Relaxed surfaces of TlTi2Cu3Te5 (Cmcm)

Miller indices refer to the conventional cell with roughly a = 4.0 Å, b = 15.1 Å, c = 16.8 Å. A slab's termination, or an adsorbate's site, needn't be the most stable one. Unless it was free, the lattice is the bulk crystal's, which may come from another functional.

A (010) slab (12 Cu, 20 Te, 8 Ti and 4 Tl atoms, net moment 8 μB), relaxed in r2SCAN with the first 20 atoms held:
44
Lattice="4.1993 0 0 0 16.9591 0 0 0 28.0597" pbc="T T F"
Ti 0 1.561 11.263
Ti 0 6.919 11.263
Te 0 9.678 11.386
Te 0 15.761 11.386
Cu 2.1 4.24 11.631
Cu 2.1 8.96 12.778
Cu 2.1 16.479 12.778
Te 2.1 2.06 13.139
Te 2.1 6.42 13.139
Tl 0 12.719 13.062
Te 2.1 10.539 14.921
Te 2.1 14.899 14.921
Tl 0 4.24 14.998
Cu 2.1 0.48 15.282
Cu 2.1 7.999 15.282
Cu 2.1 12.719 16.429
Te 0 1.199 16.674
Te 0 7.281 16.674
Ti 0 10.041 16.797
Ti 0 15.398 16.797
Te 0 10.611 7.279
Te 0 14.828 7.279
Tl 2.1 4.24 7.525
Cu 0 12.719 8.75
Te 2.1 1.261 9.035
Te 2.1 7.219 9.035
Cu 0 8.634 8.963
Cu 0 16.805 8.963
Ti 2.1 10.3 9.094
Ti 2.1 15.139 9.094
Te 0 4.24 10.159
Te 2.1 12.719 10.351
Te 2.1 4.24 17.709
Te 0 12.719 17.9
Ti 2.1 1.82 18.966
Ti 2.1 6.66 18.966
Te 2.1 9.74 19.025
Te 2.1 15.699 19.025
Cu 0 0.154 19.097
Cu 0 8.325 19.097
Cu 0 4.24 19.31
Tl 2.1 12.719 20.535
Te 0 2.131 20.781
Te 0 6.348 20.781

A (041) slab (18 Cu, 30 Te, 12 Ti and 6 Tl atoms, net moment 12 μB), relaxed in r2SCAN with the first 24 atoms held:
66
Lattice="4.1993 0 0 2.0997 34.7529 0 0 0 27.2433" pbc="T T F"
Te 2.1 7.721 11.354
Te 2.1 12.13 12.195
Te 4.199 19.947 12.247
Te 2.1 3.466 12.303
Cu 2.1 0.908 12.504
Te 2.1 23.151 12.641
Te 2.1 28.72 12.627
Ti 4.199 17.28 12.967
Cu 2.1 9.729 13.101
Ti 2.1 26 13.109
Cu 2.1 14.586 13.192
Tl 4.199 5.998 13.643
Tl 2.1 32.053 13.601
Ti 4.199 12.051 14.135
Cu 4.199 23.466 14.051
Cu 4.199 28.322 14.142
Ti 2.1 20.771 14.276
Te 4.199 9.331 14.616
Te 4.199 14.901 14.603
Cu 2.1 2.391 14.739
Te 4.199 34.586 14.94
Te 2.1 18.105 14.997
Te 4.199 25.922 15.048
Te 4.199 30.331 15.89
Te 2.1 32.923 7.557
Te 4.199 9.793 8.088
Te 2.1 1.855 8.423
Te 2.1 28.794 8.431
Cu 4.199 0.468 8.748
Te 4.199 5.001 8.765
Ti 4.199 33.652 9.268
Cu 2.1 9.337 9.364
Cu 2.1 31.164 9.425
Ti 4.199 7.53 9.626
Tl 4.199 12.738 9.731
Tl 4.199 22.673 10.1
Cu 2.1 5.296 10.232
Ti 4.199 28.885 10.271
Ti 4.199 2.625 10.5
Cu 2.1 27.2 10.48
Te 4.199 25.837 10.881
Te 4.199 31.507 10.985
Te 2.1 16.263 11.239
Te 2.1 34.697 11.352
Cu 2.1 18.608 12.162
Cu 4.199 19.443 15.082
Te 4.199 3.355 15.892
Te 4.199 21.788 16.004
Te 2.1 6.545 16.258
Te 2.1 12.214 16.363
Ti 4.199 0.673 16.743
Cu 4.199 10.851 16.764
Ti 2.1 9.166 16.973
Cu 4.199 32.755 17.011
Tl 2.1 15.379 17.143
Tl 2.1 25.313 17.512
Ti 2.1 30.521 17.617
Cu 4.199 6.888 17.819
Cu 4.199 28.715 17.88
Ti 2.1 4.399 17.975
Cu 4.199 2.831 18.495
Te 2.1 33.05 18.478
Te 2.1 1.444 18.82
Te 4.199 9.257 18.812
Te 2.1 28.258 19.155
Te 4.199 5.129 19.686

A (021) slab (12 Cu, 20 Te, 8 Ti and 4 Tl atoms, net moment 8 μB), relaxed in r2SCAN with the first 16 atoms held:
44
Lattice="4.1993 0 0 2.0997 18.5722 0 0 0 27.4188" pbc="T T F"
Cu 4.199 13.987 11.592
Te 2.1 4 11.784
Te 4.199 0.782 12.035
Te 4.199 7.69 12.056
Ti 2.1 16.468 12.143
Cu 4.199 5.223 12.762
Tl 2.1 10.438 12.865
Te 2.1 13.899 13.156
Te 4.199 17.018 14.263
Tl 2.1 1.906 14.554
Cu 4.199 7.121 14.657
Ti 4.199 14.448 15.276
Te 4.199 4.654 15.363
Te 4.199 11.563 15.384
Te 2.1 8.344 15.635
Cu 2.1 16.93 15.827
Te 2.1 13.032 6.676
Tl 2.1 16.277 7.664
Cu 4.199 12.871 8.021
Te 2.1 8.507 8.345
Te 2.1 1.48 8.383
Te 4.199 5.299 8.563
Ti 2.1 11.162 8.67
Cu 2.1 3.985 9.131
Cu 4.199 9.143 9.693
Ti 4.199 2.532 9.936
Te 4.199 16.14 10.188
Te 4.199 11.741 10.32
Ti 2.1 6.46 10.478
Cu 2.1 0.19 10.602
Cu 2.1 12.154 16.816
Ti 2.1 5.884 16.941
Te 4.199 0.603 17.099
Te 2.1 14.777 17.231
Ti 4.199 9.812 17.483
Cu 4.199 3.201 17.726
Cu 2.1 8.359 18.287
Ti 2.1 1.183 18.749
Te 4.199 7.046 18.856
Te 2.1 10.864 19.036
Te 2.1 3.837 19.074
Cu 2.1 18.045 19.398
Tl 4.199 14.64 19.754
Te 4.199 17.885 20.742
